Mo2Al3 (P4/m)

Mo2Al3 was built from Ti2Al3 (P4/m; itself a constructed crystal) by replacing Ti by Mo.

Method
The geometry is from r2SCAN (our DFT code, 500 eV cutoff) under symmetry constraints. Values from the hybrid HSE06 (our DFT code) and PBEsol (our DFT code) follow a separate relaxation.

Computing times, on virtual CPUs of a shared AMD EPYC server
Method | k-points | One run
r2SCAN (our DFT code) | 5×5×8 | 41 s on 1 CPU
PBEsol (our DFT code) | 5×5×8 | 19 s on 1 CPU
MS-B86bl (VASP) | 5×5×8 | not given
LAK (VASP) | 5×5×8 | not given
HSE06 (our DFT code) | 5×5×8 | 45 s on 4 CPUs
PBEsol+DMFT (w2dynamics) | 10×6×6 | not given
One run is the wall time to compute the 10-atom cell from scratch, at fixed geometry with those k-points, plus any analysis of its bands, orbitals and charges, which differs between methods. DMFT's k-points and times are for primitive cells, which can have fewer atoms, and one run covers its bands and all the iterations of its loop.

The resistivity is only the part that phonons cause in a perfect, ordered crystal, by the Boltzmann equation with harmonic phonons and no thermal expansion. In tests, half of 74 compounds measured 1.1 to 2 times r2SCAN's value, or 1.2 to 2.1 times PBEsol's, in part from their defects. A quarter measured more, carbides often several times as much, and a few about a third less than was computed. The mean over directions is the inverse of the mean conductivity, and is near a polycrystal's value. HSE06 tends to make a metal's bands too wide and its moments too large, so a GGA is often nearer to measurement.

Properties
Method | Formation energy (eV/atom) | Volume per atom (Å³) | Resistivity from phonons at 300 K (mean over directions), in μΩ cm | Bulk modulus (GPa)
r2SCAN | −0.203 | 15.10 | 39.8 | n/a
HSE06 | −0.204 | 14.96 | n/a | n/a
PBEsol | −0.154 | 14.95 | 31.1 | 163

It has no band gap in r2SCAN, and the states at the Fermi level are mainly Mo d. It has none in HSE06 either. The force field EAM has no result, as it relaxes the crystal to another structure. Dynamical mean-field theory (PBEsol+DMFT in w2dynamics; U = 3.2 eV and J = 0.53 eV on Mo d) describes the paramagnet at 600 K. Such results depend on U and J. The paramagnet is a Fermi liquid. It has a mass enhancement of 1.1 and no large unscreened d moment.

Stability
At 0 K, r2SCAN finds no imaginary vibration in a supercell of 120 atoms.

Structure
The crystal is tetragonal (P4/m). Its primitive cell in POSCAR format:
Mo2Al3
1.0
6.4388 0 0
0 6.4388 0
0 0 3.6425
Al Mo
6 4
Direct
0 0 0
0.5 0.5 0.5
0.1058 0.6666 0.5
0.8942 0.3334 0.5
0.3334 0.1058 0.5
0.6666 0.8942 0.5
0.1922 0.3506 0
0.8078 0.6494 0
0.6494 0.1922 0
0.3506 0.8078 0